Relaxed surfaces of Rb3Tl3Bi2 (Cmcm)

Miller indices refer to the conventional cell with roughly a = 5.4 Å, b = 13.6 Å, c = 18.6 Å. A slab's termination, or an adsorbate's site, needn't be the most stable one. Unless it was free, the lattice is the bulk crystal's, which may come from another functional.

A (010) slab with H added as an adsorbate (8 Bi, 1 H, 12 Rb and 12 Tl atoms), relaxed in RPBE with the first 22 atoms held:
33
Lattice="5.5738 0 0 0 19.2053 0 0 0 27.8947" pbc="T T F"
Rb 0 1.786 6.891
Rb 0 7.817 6.891
Rb 2.787 14.404 7.419
Tl 2.787 4.801 7.611
Tl 2.787 10.303 7.776
Tl 2.787 18.505 7.776
Bi 0 11.868 8.721
Bi 0 16.94 8.721
Bi 2.787 2.225 9.614
Bi 2.787 7.378 9.614
Tl 0 14.404 10.646
Tl 0 0.567 10.653
Rb 0 4.801 10.708
Tl 0 9.035 10.653
Rb 2.787 11.608 11.713
Rb 2.787 17.2 11.713
Rb 2.787 2.006 13.682
Rb 2.787 7.597 13.682
Tl 0 4.801 14.748
Tl 0 10.17 14.742
Rb 0 14.404 14.687
Tl 0 18.638 14.742
Bi 2.785 11.701 15.695
Bi 2.785 17.107 15.695
Bi 0.007 2.257 16.644
Bi 0.007 7.346 16.644
Tl 2.797 0.664 17.645
Tl 2.797 8.939 17.645
H 4.878 14.404 17.709
Tl 2.81 14.404 17.756
Rb 2.79 4.801 17.93
Rb 0.035 11.744 18.419
Rb 0.035 17.064 18.419

A (010) slab with H added as an adsorbate (8 Bi, 1 H, 12 Rb and 12 Tl atoms), relaxed in RPBE with the first 22 atoms held:
33
Lattice="5.5738 0 0 0 19.2053 0 0 0 27.8947" pbc="T T F"
Rb 0 1.786 6.891
Rb 0 7.817 6.891
Rb 2.787 14.404 7.419
Tl 2.787 4.801 7.611
Tl 2.787 10.303 7.776
Tl 2.787 18.505 7.776
Bi 0 11.868 8.721
Bi 0 16.94 8.721
Bi 2.787 2.225 9.614
Bi 2.787 7.378 9.614
Tl 0 14.404 10.646
Tl 0 0.567 10.653
Rb 0 4.801 10.708
Tl 0 9.035 10.653
Rb 2.787 11.608 11.713
Rb 2.787 17.2 11.713
Rb 2.787 2.006 13.682
Rb 2.787 7.597 13.682
Tl 0 4.801 14.748
Tl 0 10.17 14.742
Rb 0 14.404 14.687
Tl 0 18.638 14.742
Bi 2.787 11.702 15.697
Bi 2.787 17.106 15.697
Bi 0 2.255 16.645
Bi 0 7.347 16.644
Tl 2.787 0.671 17.651
Tl 2.787 8.932 17.651
Tl 2.787 14.403 17.722
H 0 14.404 17.777
Rb 2.787 4.802 17.94
Rb 0 11.694 18.439
Rb 0 17.115 18.438

A (010) slab with H added as an adsorbate (8 Bi, 1 H, 12 Rb and 12 Tl atoms), relaxed in RPBE with the first 22 atoms held:
33
Lattice="5.5738 0 0 0 19.2053 0 0 0 27.8947" pbc="T T F"
Rb 0 1.786 6.891
Rb 0 7.817 6.891
Rb 2.787 14.404 7.419
Tl 2.787 4.801 7.611
Tl 2.787 10.303 7.776
Tl 2.787 18.505 7.776
Bi 0 11.868 8.721
Bi 0 16.94 8.721
Bi 2.787 2.225 9.614
Bi 2.787 7.378 9.614
Tl 0 14.404 10.646
Tl 0 0.567 10.653
Rb 0 4.801 10.708
Tl 0 9.035 10.653
Rb 2.787 11.608 11.713
Rb 2.787 17.2 11.713
Rb 2.787 2.006 13.682
Rb 2.787 7.597 13.682
Tl 0 4.801 14.748
Tl 0 10.17 14.742
Rb 0 14.404 14.687
Tl 0 18.638 14.742
Bi 2.787 16.985 15.682
Bi 2.787 11.861 15.813
Bi 0 7.342 16.676
Bi 0 2.206 16.786
Tl 2.787 0.633 17.277
Tl 2.787 8.928 17.62
Tl 2.787 14.511 17.783
Rb 2.787 4.811 17.995
Rb 0 11.416 18.517
Rb 0 17.776 18.816
H 2.786 19.005 19.099

A (010) slab (8 Bi, 12 Rb and 12 Tl atoms), relaxed in RPBE with the first 22 atoms held:
32
Lattice="5.5738 0 0 0 19.2053 0 0 0 27.8947" pbc="T T F"
Rb 0 1.786 6.891
Rb 0 7.817 6.891
Rb 2.787 14.404 7.419
Tl 2.787 4.801 7.611
Tl 2.787 10.303 7.776
Tl 2.787 18.505 7.776
Bi 0 11.868 8.721
Bi 0 16.94 8.721
Bi 2.787 2.225 9.614
Bi 2.787 7.378 9.614
Tl 0 14.404 10.646
Tl 0 0.567 10.653
Rb 0 4.801 10.708
Tl 0 9.035 10.653
Rb 2.787 11.608 11.713
Rb 2.787 17.2 11.713
Rb 2.787 2.006 13.682
Rb 2.787 7.597 13.682
Tl 0 4.801 14.748
Tl 0 10.17 14.742
Rb 0 14.404 14.687
Tl 0 18.638 14.742
Bi 2.786 11.828 15.779
Bi 2.786 16.98 15.779
Bi 5.571 2.266 16.667
Bi 5.571 7.337 16.667
Tl 2.785 0.702 17.603
Tl 2.785 8.9 17.603
Tl 2.785 14.404 17.778
Rb 2.775 4.801 17.967
Rb 0 11.379 18.502
Rb 0 17.429 18.502
